Relaxed point defects in SiGe2O6 (P42/mnm)

Each is one defect in a periodic cell, named by the atoms that it adds and removes. Nearby atoms may have rearranged, and its site needn't be the most stable one. Unless it was free, the lattice is the bulk crystal's, which may come from another functional.

O in place of one Ge atom (Ge19O61Si10, charge -2), loosely relaxed in r2SCAN:
90
Lattice="0 4.3353 8.4087 8.6705 -4.3353 0 4.3353 8.6705 0" pbc="T T T"
Si 8.669 0.004 0.001
O 5.636 1.272 0.005
O 9.957 1.286 0.005
O 7.411 3.043 0.009
O 3.056 3.065 0.028
Si 8.666 4.357 0.005
Si 4.372 8.674 0.083
O 12.191 5.31 1.149
O 5.176 -0.818 1.342
O 9.483 -0.809 1.329
O 3.53 0.823 1.325
O 7.852 0.835 1.349
O 5.173 3.521 1.331
O 3.526 5.185 1.332
O 7.823 5.163 1.329
O 5.166 7.83 1.262
Ge 6.53 -2.18 1.378
Ge 2.125 2.126 1.446
Ge 6.497 2.172 1.4
Ge 10.846 2.185 1.397
O 9.512 3.54 1.356
Ge 6.416 6.588 1.397
Ge 4.303 -0.001 2.796
Ge 8.668 -0.019 2.808
Ge 4.351 4.357 2.803
Ge 8.641 4.37 2.8
O 7.315 -1.349 2.879
O 5.677 1.346 2.865
O 10.017 1.344 2.872
O 1.385 1.409 2.899
O 3.041 3.039 2.86
O 7.331 2.989 2.867
O 5.702 5.655 2.867
O 9.958 5.738 2.864
O 3.01 7.234 2.944
O 7.357 7.301 2.865
O 12.117 4.487 2.987
O 3.473 0.889 4.215
O 7.779 0.886 4.201
Si 2.168 2.165 4.166
Si 6.499 2.17 4.203
O 5.237 3.448 4.207
O 0.893 3.491 4.215
O 9.562 3.468 4.199
O 3.453 5.213 4.23
O 7.779 5.215 4.213
O 12.021 5.167 4.239
Si 6.471 6.535 4.216
Si 10.752 6.559 4.196
O 9.555 7.823 4.209
Si 2.147 6.476 4.253
O 5.298 7.706 4.285
O 5.684 1.348 5.544
O 2.997 2.986 5.537
O 7.338 2.986 5.539
O 9.977 5.713 5.547
O 11.668 7.291 5.516
Ge 4.456 8.585 5.535
O 5.671 10.032 5.529
Ge 8.667 0.002 5.613
O 10.006 1.357 5.568
Ge 4.348 4.323 5.607
Ge 8.666 4.339 5.601
O 5.728 5.617 5.576
O 2.987 7.326 5.553
O 7.39 7.29 5.573
Ge 8.665 8.678 5.616
Ge 6.522 2.156 7.012
Ge 2.196 6.523 7.037
Ge 6.522 6.49 7.016
Ge 10.863 6.484 7.012
O 3.528 9.463 7.025
Ge 6.487 10.85 7.005
O 7.845 0.816 7.05
O 0.815 3.513 7.057
O 5.165 3.501 7.065
O 9.502 3.526 7.069
O 3.536 5.164 7.07
O 7.872 5.17 7.076
O 5.174 7.815 7.087
O 9.514 7.863 7.077
O 7.831 9.485 7.064
O 3.085 3.037 8.387
O 7.354 3.125 8.375
Si 4.343 4.316 8.407
O 1.326 5.627 8.388
O 11.71 7.384 8.405
Si 4.34 8.672 8.393
O 5.63 9.922 8.38
O 9.91 9.984 8.389

O in place of one Ge atom (Ge19O61Si10, charge -4), loosely relaxed in r2SCAN:
90
Lattice="0 4.3353 8.4087 8.6705 -4.3353 0 4.3353 8.6705 0" pbc="T T T"
O 9.969 1.301 0.017
Si 4.341 8.691 0.137
O 5.178 7.795 1.249
O 5.145 -0.832 1.322
O 9.463 -0.793 1.306
O 3.512 0.823 1.312
O 7.841 0.866 1.322
O 5.141 3.475 1.271
O 9.467 3.508 1.3
O 3.551 5.171 1.286
O 7.845 5.174 1.299
O 12.173 5.227 1.264
Ge 6.58 -2.224 1.396
Ge 2.123 2.165 1.411
Ge 6.489 2.174 1.37
Ge 10.9 2.21 1.431
Ge 6.417 6.555 1.369
O 7.249 -1.236 2.845
Ge 4.294 -0.014 2.776
Ge 8.651 0 2.8
O 5.676 1.335 2.84
O 9.979 1.304 2.849
O 7.318 3.002 2.838
O 3.036 3.061 2.831
Ge 4.352 4.348 2.76
Ge 8.71 4.338 2.759
O 5.813 5.488 2.773
O 9.95 5.743 2.837
O 1.357 1.505 2.857
O 2.937 7.285 2.879
O 7.311 7.282 2.871
O 5.132 8.321 3.928
O 3.454 0.905 4.183
O 7.775 0.927 4.201
Si 2.136 2.201 4.152
Si 6.499 2.168 4.185
O 5.221 3.406 4.173
O 9.527 3.447 4.192
O 0.854 3.502 4.224
O 3.453 5.176 4.204
O 7.851 5.182 4.179
Si 6.6 6.329 4.182
Si 2.189 6.52 4.159
Si 10.795 6.563 4.209
O 9.515 7.81 4.189
O 11.947 5.442 4.265
O 5.124 6.976 4.474
Ge 4.223 8.833 5.392
O 5.677 1.345 5.532
O 10.025 1.363 5.531
O 2.996 3.006 5.515
O 7.324 2.999 5.536
O 7.346 7.283 5.516
O 2.937 7.385 5.514
O 5.67 10.098 5.532
Ge 8.651 0.04 5.628
Ge 4.357 4.303 5.582
Ge 8.688 4.332 5.615
O 5.899 5.356 5.626
O 9.915 5.761 5.581
O 11.557 7.471 5.585
Ge 8.639 8.682 5.586
Ge 6.511 2.166 7.014
O 3.545 5.172 7.04
Ge 2.191 6.52 6.988
Ge 6.452 6.519 6.967
Ge 10.821 6.534 7.023
O 5.111 7.845 6.967
O 3.495 9.526 7.032
O 7.821 9.509 7.033
Ge 6.467 10.878 6.984
O 7.867 0.88 7.077
O 0.805 3.543 7.065
O 5.117 3.45 7.071
O 9.495 3.522 7.073
O 7.888 5.197 7.084
O 9.452 7.872 7.071
Si 4.339 8.666 8.326
O 5.641 9.901 8.342
O 3.066 3.045 8.37
O 7.346 3.131 8.381
Si 4.336 4.309 8.395
Si 8.666 4.375 8.404
O 1.32 5.637 8.382
O 5.617 5.6 8.383
O 3.045 7.403 8.39
O 7.351 7.407 8.372
O 11.694 7.418 8.397
Si 8.647 8.705 8.387
O 9.922 9.969 8.382

O in place of one Ge atom (Ge19O61Si10, charge -1, atomic moments summing to 0.9 μB), loosely relaxed in r2SCAN:
90
Lattice="0 4.3353 8.4087 8.6705 -4.3353 0 4.3353 8.6705 0" pbc="T T T"
Si 8.674 0.002 0.002
O 5.633 1.269 0.01
O 7.408 3.039 0.009
O 3.05 3.068 0.032
Si 8.659 4.352 0.002
Si 4.381 8.65 0.054
O 12.126 5.252 1.159
O 5.158 -0.814 1.347
O 9.492 -0.796 1.335
O 3.516 0.827 1.321
O 7.853 0.837 1.349
O 5.167 3.53 1.338
O 9.507 3.53 1.34
O 3.524 5.203 1.338
O 7.829 5.164 1.332
O 5.152 7.829 1.25
Ge 6.484 -2.154 1.384
Ge 6.489 2.177 1.403
Ge 10.836 2.185 1.358
Ge 6.418 6.584 1.399
Ge 2.135 2.143 1.452
Ge 4.283 0.016 2.795
Ge 8.671 -0.005 2.803
Ge 4.347 4.366 2.809
Ge 8.638 4.35 2.794
O 7.318 -1.357 2.872
O 5.669 1.347 2.866
O 1.377 1.42 2.897
O 10.06 1.394 2.869
O 3.043 3.048 2.866
O 7.323 2.99 2.868
O 5.693 5.671 2.872
O 9.995 5.694 2.862
O 7.345 7.311 2.867
O 2.951 7.38 2.924
O 3.74 8.713 3.044
O 3.462 0.888 4.221
O 7.785 0.892 4.193
Si 2.165 2.172 4.163
Si 6.488 2.175 4.201
O 0.898 3.51 4.204
O 5.229 3.458 4.211
O 9.544 3.459 4.211
O 12.049 5.085 4.183
O 7.785 5.216 4.207
O 3.458 5.252 4.226
Si 6.487 6.519 4.223
Si 10.732 6.583 4.174
O 9.54 7.819 4.196
Si 10.818 2.165 4.272
O 5.318 7.692 4.34
O 5.68 1.343 5.537
O 2.991 2.993 5.533
O 7.327 2.985 5.542
O 10.004 5.689 5.517
O 11.679 7.276 5.486
O 5.658 10.039 5.526
Ge 8.668 0.008 5.604
O 10.004 1.361 5.57
Ge 4.341 4.333 5.611
Ge 8.66 4.332 5.604
O 5.732 5.607 5.583
O 2.987 7.33 5.567
O 7.4 7.279 5.579
Ge 4.461 8.577 5.588
Ge 8.658 8.677 5.62
Ge 6.509 2.153 7.006
O 0.82 3.518 7.043
Ge 2.183 6.52 7.046
Ge 6.523 6.482 7.02
Ge 10.86 6.482 6.984
O 3.53 9.463 7.026
Ge 6.489 10.849 7.003
O 7.838 0.81 7.054
O 5.161 3.502 7.072
O 9.498 3.522 7.071
O 3.521 5.167 7.076
O 7.864 5.154 7.082
O 5.181 7.814 7.11
O 9.516 7.857 7.068
O 7.829 9.487 7.067
O 3.075 3.04 8.391
O 7.372 3.082 8.395
Si 4.331 4.322 8.405
O 1.293 5.64 8.407
O 9.956 5.619 8.392
O 11.713 7.373 8.38
Si 4.34 8.677 8.407
O 5.627 9.932 8.385
O 9.91 9.981 8.391

O in place of one Ge atom (Ge19O61Si10, charge -3, atomic moments summing to 0.9 μB), loosely relaxed in r2SCAN:
90
Lattice="0 4.3353 8.4087 8.6705 -4.3353 0 4.3353 8.6705 0" pbc="T T T"
Si 8.664 -0.005 -0.001
O 5.633 1.265 0.001
O 9.95 1.277 0.018
O 3.058 3.05 0.008
O 7.398 3.041 0.006
Si 8.66 4.36 0.01
Si 4.358 8.663 0.079
O 12.131 5.25 1.063
O 5.182 7.832 1.241
O 5.177 -0.836 1.341
O 9.467 -0.837 1.318
O 3.536 0.817 1.315
O 7.832 0.819 1.337
O 5.178 3.51 1.329
O 9.488 3.534 1.338
O 3.529 5.152 1.314
O 7.818 5.169 1.336
Ge 6.557 -2.227 1.392
Ge 2.142 2.135 1.426
Ge 6.499 2.165 1.401
Ge 10.863 2.188 1.431
Ge 6.413 6.588 1.394
Ge 4.307 -0.01 2.786
Ge 8.659 -0.029 2.803
Ge 4.352 4.364 2.796
Ge 8.659 4.362 2.797
O 7.303 -1.338 2.884
O 5.674 1.339 2.863
O 9.958 1.281 2.863
O 1.439 1.406 2.885
O 3.053 3.047 2.856
O 7.328 2.985 2.865
O 5.698 5.662 2.865
O 9.984 5.715 2.888
O 2.934 7.206 2.891
O 7.348 7.308 2.866
O 12.35 4.863 3.143
O 3.485 0.883 4.213
O 7.76 0.88 4.199
Si 2.18 2.16 4.162
Si 6.5 2.165 4.203
O 0.867 3.449 4.22
O 5.244 3.443 4.203
O 9.538 3.464 4.203
O 3.469 5.196 4.229
O 7.775 5.219 4.205
Si 2.173 6.483 4.174
Si 6.464 6.541 4.219
Si 10.759 6.578 4.23
O 9.542 7.816 4.208
O 5.306 7.7 4.313
O 12.049 5.318 4.406
O 5.675 1.348 5.545
O 10.021 1.351 5.529
O 3 2.98 5.531
O 7.326 2.989 5.539
O 2.989 7.323 5.531
Ge 4.44 8.577 5.55
O 5.699 10.009 5.53
Ge 8.669 0.01 5.603
Ge 4.351 4.317 5.604
Ge 8.661 4.335 5.597
O 5.732 5.607 5.577
O 9.958 5.722 5.566
O 7.396 7.286 5.577
O 11.611 7.367 5.562
Ge 8.664 8.675 5.626
O 7.858 0.83 7.023
Ge 6.527 2.145 7.017
O 0.816 3.513 7.045
Ge 2.189 6.51 7.004
Ge 6.52 6.486 7.014
Ge 10.852 6.482 7.031
O 3.527 9.46 7.039
Ge 6.482 10.847 7
O 5.169 3.496 7.062
O 9.499 3.52 7.061
O 3.535 5.156 7.064
O 7.865 5.164 7.076
O 5.173 7.809 7.091
O 9.496 7.86 7.092
O 7.822 9.485 7.068
O 3.089 3.031 8.38
O 7.347 3.122 8.376
Si 4.347 4.304 8.404
O 1.329 5.627 8.377
O 11.713 7.357 8.397
Si 4.337 8.667 8.393
O 5.632 9.917 8.379
O 9.886 9.993 8.385

Si in place of one O atom (Ge20O59Si11, charge +2), loosely relaxed in r2SCAN:
90
Lattice="0 4.3353 8.4087 8.6705 -4.3353 0 4.3353 8.6705 0" pbc="T T T"
O 9.945 1.258 0.038
O 3.029 3.07 0.026
O 7.368 3.084 0.006
O 11.708 3.115 0.017
Si 8.648 4.323 0
Si 4.327 4.358 0.029
O 5.632 5.615 0.016
O 7.931 -3.276 1.204
Ge 6.38 -2.192 1.334
O 5.178 -0.832 1.346
O 3.6 0.769 1.335
O 7.777 0.894 1.311
O 9.489 3.504 1.347
O 7.861 5.169 1.35
O 5.15 7.84 1.308
O 9.294 -0.819 1.38
Ge 2.359 2.064 1.405
Ge 6.447 2.218 1.393
Ge 10.86 2.195 1.386
O 5.147 3.543 1.358
O 3.518 5.19 1.364
Ge 6.524 6.514 1.397
Si 8.971 -2.335 2.398
O 7.453 -1.491 2.834
Ge 4.375 -0.026 2.817
Ge 8.644 0.268 2.76
Ge 8.667 4.317 2.812
Ge 4.365 4.395 2.83
O 5.667 1.358 2.878
O 10.056 1.364 2.874
O 3.113 2.988 2.929
O 7.328 2.973 2.873
O 5.695 5.72 2.877
O 10.026 5.663 2.862
O 2.984 7.341 2.878
O 7.328 7.353 2.878
Ge 4.412 8.491 2.928
O 0.866 3.175 3.924
O 7.764 0.837 4.206
O 3.413 0.876 4.176
Si 6.453 2.214 4.206
O 9.555 3.44 4.217
O 5.245 3.497 4.226
O 7.798 5.214 4.198
O 3.476 5.263 4.22
Si 2.177 6.518 4.239
Si 6.552 6.489 4.229
O 9.602 7.782 4.19
Si 2.379 2.265 4.313
Si 10.802 6.419 4.27
O 5.243 7.727 4.334
O 11.986 5.16 4.382
O 5.657 1.344 5.521
O 10.01 1.257 5.493
O 7.328 2.973 5.526
O 7.369 7.323 5.549
O 11.648 7.319 5.548
O 5.726 10.042 5.516
Ge 8.622 -0.024 5.619
O 3.018 3.075 5.606
Ge 8.656 4.324 5.611
Ge 4.38 4.405 5.623
O 5.736 5.673 5.565
O 9.936 5.708 5.6
O 2.965 7.312 5.583
Ge 8.686 8.648 5.617
Ge 4.326 8.703 5.668
O 7.841 0.829 7.045
Ge 6.499 2.167 6.985
O 0.797 3.46 7.031
Ge 2.149 6.489 7.01
Ge 6.506 6.53 7.02
Ge 10.818 6.503 7.043
Ge 6.507 10.825 7.036
O 5.164 3.507 7.06
O 9.455 3.49 7.083
O 3.548 5.189 7.078
O 7.833 5.178 7.062
O 9.489 7.839 7.087
O 5.149 7.866 7.097
O 3.507 9.524 7.124
O 7.847 9.495 7.056
O 1.332 5.545 8.311
O 3.068 3.056 8.407
O 7.302 3.105 8.378
Si 4.367 4.326 8.378
Si 8.587 4.347 8.373
Si 0.041 4.35 8.369
O 5.616 5.635 8.406
O 9.931 9.924 8.369

Si in place of one O atom (Ge20O59Si11, charge +4), loosely relaxed in r2SCAN:
90
Lattice="0 4.3353 8.4087 8.6705 -4.3353 0 4.3353 8.6705 0" pbc="T T T"
O 7.344 -1.262 0.001
O 9.908 1.264 0
O 5.638 1.375 0
O 11.673 2.943 0
O 7.415 3.066 0
Si 12.642 4.221 0.001
Si 8.714 4.293 0
O 5.593 5.668 0.001
O 3.385 0.732 1.198
O 5.287 8.061 1.167
O 5.173 -0.786 1.348
O 9.431 -0.807 1.315
O 7.81 0.841 1.35
O 9.521 3.502 1.347
O 5.177 3.561 1.335
O 7.885 5.128 1.332
O 3.492 5.158 1.341
O 12.178 5.169 1.312
Ge 6.487 -2.157 1.407
Ge 10.776 2.101 1.429
Ge 6.53 2.237 1.42
Ge 2.135 2.352 1.41
Ge 6.555 6.344 1.437
Ge 4.328 -0.012 2.836
Ge 8.62 0.016 2.819
O 1.339 1.385 2.826
O 5.622 1.376 2.832
Ge 8.706 4.323 2.824
Ge 4.326 4.353 2.806
O 3.027 7.323 2.829
O 7.308 7.331 2.824
Ge 4.328 8.725 2.83
O 7.336 -1.355 2.861
O 9.994 1.336 2.896
O 3.004 3.002 2.865
O 7.331 3.004 2.885
O 5.629 5.723 2.866
O 10.012 5.69 2.858
O 3.43 0.885 4.196
O 7.745 0.889 4.206
Si 2.16 2.185 4.197
Si 6.476 2.18 4.201
O 0.887 3.476 4.212
O 5.212 3.469 4.198
O 9.57 3.459 4.22
O 3.428 5.217 4.22
O 7.753 5.229 4.182
O 12.112 5.229 4.209
Si 2.174 6.515 4.208
Si 6.484 6.523 4.211
Si 10.849 6.51 4.203
O 5.227 7.824 4.185
O 9.574 7.794 4.197
O 5.659 1.362 5.547
O 7.319 2.985 5.542
O 9.993 5.674 5.515
O 7.333 7.346 5.517
O 5.641 10.042 5.531
Ge 8.663 0.047 5.573
O 10.007 1.369 5.577
O 2.98 2.984 5.574
Ge 4.331 4.327 5.574
Ge 8.613 4.354 5.579
O 5.627 5.721 5.568
O 3.01 7.321 5.556
O 11.695 7.326 5.585
Ge 4.323 8.672 5.601
Ge 8.703 8.662 5.59
Ge 6.495 2.179 6.998
Ge 10.777 6.432 6.981
Ge 6.532 6.573 6.988
Ge 2.102 6.671 7.005
Ge 6.546 10.678 6.965
O 7.849 0.834 7.096
O 5.185 3.545 7.055
O 9.421 3.534 7.087
O 7.806 5.181 7.053
O 9.52 7.838 7.062
O 5.185 7.898 7.071
O 3.5 9.495 7.066
O 7.878 9.462 7.076
O 0.954 3.707 7.221
O 3.41 5.054 7.195
O 3.02 3.032 8.405
Si 4.646 4.398 8.402
Si 8.596 4.383 8.405
Si 2.131 4.507 8.39
O 3.075 7.429 8.405
Si 4.339 8.7 8.407
O 9.958 9.959 8.405

Si in place of one O atom (Ge20O59Si11, charge +6), loosely relaxed in r2SCAN:
90
Lattice="0 4.3353 8.4087 8.6705 -4.3353 0 4.3353 8.6705 0" pbc="T T T"
O 3.128 -1.259 0.029
O 7.405 -1.348 0.009
Ge 2.271 2.277 1.222
Ge 6.5 -2.241 1.349
O 5.237 -0.8 1.347
O 3.492 0.848 1.323
O 7.806 0.779 1.29
Ge 10.805 2.109 1.334
O 5.166 3.535 1.325
O 9.524 3.476 1.321
O 3.513 5.14 1.321
O 7.854 5.101 1.326
O 5.263 7.857 1.313
O 9.472 -0.888 1.368
Ge 6.484 2.18 1.37
O 12.26 5.13 1.405
Ge 6.62 6.478 1.402
Ge 4.348 0.033 2.744
Ge 8.649 0.142 2.732
Ge 4.27 8.339 2.722
O 10.003 1.324 2.833
O 5.654 1.355 2.847
O 2.866 2.849 2.837
Ge 8.644 4.237 2.776
Ge 4.43 4.43 2.77
O 9.974 5.656 2.811
O 2.95 7.217 2.836
O 7.312 2.948 2.856
O 5.727 5.728 2.859
O 7.418 7.319 2.854
O 7.464 -1.519 3.067
O 0.886 3.491 4.14
Si 10.423 6.519 4.149
O 5.334 7.835 4.134
O 3.435 0.846 4.197
O 7.747 0.861 4.192
Si 10.814 2.116 4.166
Si 6.448 2.172 4.187
O 5.159 3.437 4.174
O 9.578 3.422 4.18
O 12.221 5.087 4.152
O 3.427 5.156 4.163
O 7.833 5.187 4.184
Si 6.626 6.481 4.187
O 9.542 7.87 4.19
Si 2.586 2.236 4.325
Si 12.881 6.564 4.427
O 5.567 10.178 5.226
O 5.643 1.344 5.534
O 10.042 1.339 5.511
O 7.307 2.945 5.518
O 5.707 5.743 5.504
O 10.012 5.661 5.519
O 11.774 7.238 5.478
O 3.015 7.253 5.479
O 7.394 7.306 5.53
O 3.069 3.036 5.641
Ge 8.648 4.249 5.583
Ge 4.418 4.429 5.599
Ge 4.38 8.407 5.62
Ge 8.673 8.669 5.646
Ge 8.642 0.25 5.668
Ge 6.444 2.189 7.003
O 0.83 3.544 7.01
O 9.506 3.456 7.033
O 7.85 5.088 7.042
Ge 10.847 6.427 7.024
Ge 2.194 6.488 6.973
Ge 6.59 6.466 7.008
O 9.549 7.827 7.046
O 3.6 9.488 6.965
O 7.803 0.833 7.121
O 5.201 3.562 7.053
O 3.531 5.18 7.051
O 5.28 7.873 7.064
O 7.801 9.487 7.05
Ge 6.56 10.933 7.1
O 3.107 7.451 8.301
Si 0.024 4.322 8.403
Si 8.652 4.261 8.37
Si 4.39 4.366 8.388
O 9.965 5.533 8.375
O 1.307 5.628 8.394
O 5.616 5.649 8.389
O 11.763 7.342 8.392
O 7.436 7.351 8.398
Si 8.682 8.629 8.402
Si 4.402 8.719 8.38
O 9.936 9.931 8.392
O 5.634 10.012 8.397

Si in place of one O atom (Ge20O59Si11, charge -2), loosely relaxed in r2SCAN:
90
Lattice="0 4.3353 8.4087 8.6705 -4.3353 0 4.3353 8.6705 0" pbc="T T T"
O 3.067 -1.302 0.007
O 5.631 1.274 0.002
O 7.406 3.03 0.004
Si 4.345 4.301 0.008
O 5.642 5.562 0.024
O 9.683 -0.603 1.083
O 12.081 5.105 1.184
O 5.16 7.735 1.205
O 5.131 -0.865 1.316
O 3.556 0.796 1.316
O 7.857 0.791 1.339
Ge 2.128 2.136 1.347
O 5.196 3.497 1.341
O 9.5 3.501 1.323
O 3.52 5.14 1.326
O 7.85 5.131 1.339
Ge 6.477 -2.212 1.382
Ge 6.538 2.115 1.405
Ge 10.803 2.104 1.358
Ge 6.535 6.455 1.395
Ge 4.397 8.367 2.72
Ge 8.794 -0.24 2.762
Ge 4.342 -0.005 2.791
Ge 4.358 4.311 2.816
Ge 8.676 4.298 2.794
O 2.971 7.277 2.847
O 7.035 -1.271 2.855
O 5.682 1.331 2.872
O 10.024 1.32 2.854
O 3.099 3.026 2.934
O 7.338 2.974 2.86
O 9.983 5.615 2.865
O 5.673 5.682 2.868
O 7.294 7.332 2.864
Si 0.678 1.754 2.993
O 3.467 0.869 4.21
O 7.811 0.861 4.164
Si 6.546 2.122 4.199
O 9.56 3.446 4.183
O 5.29 3.464 4.222
O 3.481 5.238 4.24
O 7.776 5.208 4.19
Si 2.157 6.472 4.206
Si 6.515 6.482 4.233
Si 10.76 6.527 4.205
O 9.469 7.758 4.222
Si 2.301 2.243 4.323
O 12.131 5.394 4.31
O 5.216 7.68 4.289
O 1.158 3.671 4.491
O 5.686 1.344 5.536
O 7.356 2.967 5.535
O 9.976 5.702 5.538
O 3 7.375 5.514
O 11.606 7.403 5.53
Ge 8.663 0.057 5.596
O 9.99 1.455 5.557
Ge 4.38 4.334 5.614
Ge 8.674 4.33 5.584
O 5.722 5.639 5.566
O 7.333 7.312 5.559
Ge 4.35 8.714 5.608
Ge 8.657 8.683 5.616
O 3.143 2.925 5.651
O 5.741 9.978 5.673
O 7.806 0.815 7.034
Ge 6.509 2.173 7.009
O 9.511 3.563 7.026
O 7.821 5.151 7.044
Ge 2.184 6.54 6.984
Ge 6.5 6.507 7.021
Ge 10.861 6.533 6.978
O 0.789 3.489 7.068
O 5.201 3.523 7.086
O 3.535 5.151 7.06
O 5.158 7.828 7.072
O 9.5 7.87 7.055
O 3.51 9.485 7.089
O 7.838 9.469 7.094
Ge 6.486 10.843 7.065
O 1.265 5.589 8.259
O 9.901 5.725 8.322
Si 8.654 0.015 8.352
O 7.4 3.045 8.402
Si 4.35 4.327 8.407
Si 8.672 4.382 8.364
O 3.117 7.333 8.383
O 11.716 7.364 8.39
Si 8.679 8.654 8.393
O 9.904 9.966 8.38

Si in place of one O atom (Ge20O59Si11, charge +3, atomic moments summing to 0.8 μB), loosely relaxed in r2SCAN:
90
Lattice="0 4.3353 8.4087 8.6705 -4.3353 0 4.3353 8.6705 0" pbc="T T T"
O 2.997 -1.286 0.001
O 3.055 3.112 0
Si 12.674 4.208 0.001
Si 4.303 4.341 0.003
O 5.578 5.655 0.003
O 3.511 0.688 1.199
O 5.289 8.047 1.187
O 5.224 -0.826 1.349
O 9.422 -0.756 1.324
O 7.799 0.858 1.349
O 9.514 3.51 1.343
O 5.167 3.556 1.339
O 7.881 5.148 1.328
O 3.488 5.168 1.346
O 12.196 5.162 1.311
Ge 6.513 -2.172 1.404
Ge 10.776 2.108 1.424
Ge 6.523 2.245 1.418
Ge 2.057 2.316 1.407
Ge 6.53 6.364 1.431
Ge 4.332 -0.015 2.814
Ge 8.617 0.026 2.816
O 5.628 1.376 2.833
Ge 4.302 4.333 2.808
Ge 8.7 4.335 2.816
O 3.024 7.325 2.828
O 7.302 7.33 2.829
Ge 4.333 8.717 2.842
O 7.352 -1.367 2.865
O 1.309 1.365 2.913
O 9.986 1.351 2.885
O 2.978 2.986 2.859
O 7.327 3.013 2.884
O 5.624 5.712 2.866
O 10.021 5.686 2.855
O 3.439 0.883 4.195
O 7.729 0.881 4.198
Si 2.151 2.177 4.207
Si 6.475 2.178 4.197
Si 10.836 2.178 4.202
O 0.882 3.476 4.212
O 5.205 3.46 4.202
O 9.569 3.479 4.209
O 3.427 5.21 4.221
O 7.75 5.236 4.179
O 12.092 5.213 4.221
Si 6.477 6.519 4.208
Si 10.849 6.51 4.201
O 5.211 7.801 4.202
O 9.575 7.795 4.188
O 5.67 1.352 5.544
O 9.975 1.373 5.501
O 7.329 2.98 5.532
O 9.983 5.692 5.511
O 7.328 7.35 5.516
Ge 8.671 0.05 5.567
O 2.976 2.981 5.576
Ge 4.333 4.321 5.59
Ge 8.611 4.364 5.575
O 5.636 5.71 5.566
O 2.993 7.311 5.556
O 11.695 7.33 5.582
Ge 4.308 8.664 5.611
Ge 8.697 8.668 5.583
O 5.636 10.039 5.552
Ge 6.515 2.165 6.996
O 7.798 5.196 7.049
Ge 10.776 6.442 6.975
Ge 6.525 6.579 6.988
Ge 2.052 6.654 7
Ge 6.532 10.699 6.984
O 7.863 0.83 7.097
O 5.223 3.508 7.056
O 9.418 3.582 7.073
O 9.512 7.844 7.056
O 5.172 7.89 7.075
O 3.49 9.502 7.066
O 7.879 9.479 7.075
O 0.959 3.715 7.224
O 3.513 5.019 7.203
O 7.375 3.062 8.405
Si 4.684 4.371 8.406
Si 8.592 4.401 8.403
Si 2.174 4.608 8.406
O 9.899 5.625 8.404
O 5.671 5.697 8.406
O 11.672 7.287 8.405
O 7.409 7.42 8.407
Si 8.709 8.643 8.404
O 9.977 9.941 8.403

Si in place of one O atom (Ge20O59Si11, charge +1, atomic moments summing to 0.8 μB), loosely relaxed in r2SCAN:
90
Lattice="0 4.3353 8.4087 8.6705 -4.3353 0 4.3353 8.6705 0" pbc="T T T"
O 3.082 -1.288 0
O 9.937 1.265 0.047
O 3.039 3.072 0.025
O 7.368 3.089 0.008
O 11.691 3.114 0.032
Si 8.646 4.329 0.004
Si 4.331 4.361 0.031
O 5.643 5.599 0.027
O 7.929 -3.272 1.184
Ge 6.391 -2.191 1.338
O 5.189 -0.833 1.344
O 3.605 0.748 1.321
O 7.771 0.903 1.327
O 5.149 7.823 1.302
O 9.277 -0.804 1.379
Ge 2.363 2.034 1.38
Ge 6.445 2.223 1.394
Ge 10.848 2.189 1.401
O 9.481 3.505 1.356
O 5.151 3.552 1.35
O 3.511 5.188 1.369
O 7.867 5.178 1.35
Ge 6.52 6.513 1.397
Si 9.006 -2.351 2.371
O 7.453 -1.49 2.832
Ge 4.382 -0.031 2.811
Ge 8.61 0.252 2.804
Ge 8.662 4.327 2.816
Ge 4.359 4.386 2.83
O 10.046 1.349 2.899
O 5.621 1.389 2.862
O 3.172 2.951 2.921
O 7.299 3.018 2.861
O 5.691 5.719 2.879
O 10.027 5.667 2.867
O 2.984 7.346 2.883
O 7.332 7.347 2.874
Ge 4.431 8.494 2.917
O 0.932 2.884 3.735
O 3.409 0.847 4.175
O 7.668 0.915 4.173
Si 6.445 2.223 4.197
O 5.249 3.511 4.235
O 9.553 3.459 4.214
O 7.791 5.221 4.203
O 3.473 5.266 4.22
Si 6.549 6.49 4.231
O 9.598 7.783 4.189
Si 2.407 2.229 4.3
Si 10.808 6.416 4.283
Si 2.184 6.542 4.253
O 5.26 7.731 4.33
O 11.998 5.173 4.382
O 5.628 1.364 5.525
O 10.036 1.374 5.527
O 7.316 2.991 5.533
Ge 8.652 -0.02 5.604
O 3 3.079 5.591
Ge 8.648 4.323 5.621
Ge 4.371 4.408 5.623
O 5.731 5.678 5.567
O 9.921 5.694 5.603
O 3.007 7.35 5.583
O 7.372 7.321 5.554
O 11.595 7.311 5.566
Ge 8.691 8.646 5.623
O 5.753 10.012 5.551
Ge 4.343 8.721 5.669
O 7.838 0.823 7.043
Ge 6.507 2.156 6.983
Ge 2.159 6.52 7.006
Ge 6.504 6.534 7.022
Ge 10.815 6.503 7.049
Ge 6.496 10.833 7.043
O 0.797 3.436 7.093
O 5.164 3.504 7.056
O 9.455 3.513 7.097
O 3.554 5.19 7.079
O 7.825 5.185 7.074
O 9.479 7.839 7.096
O 5.154 7.865 7.102
O 3.51 9.527 7.134
O 7.848 9.499 7.062
O 1.336 5.544 8.283
O 7.297 3.111 8.376
Si 0.043 4.348 8.361
Si 4.374 4.319 8.371
Si 8.583 4.356 8.39
O 5.615 5.635 8.406
O 9.93 9.927 8.374
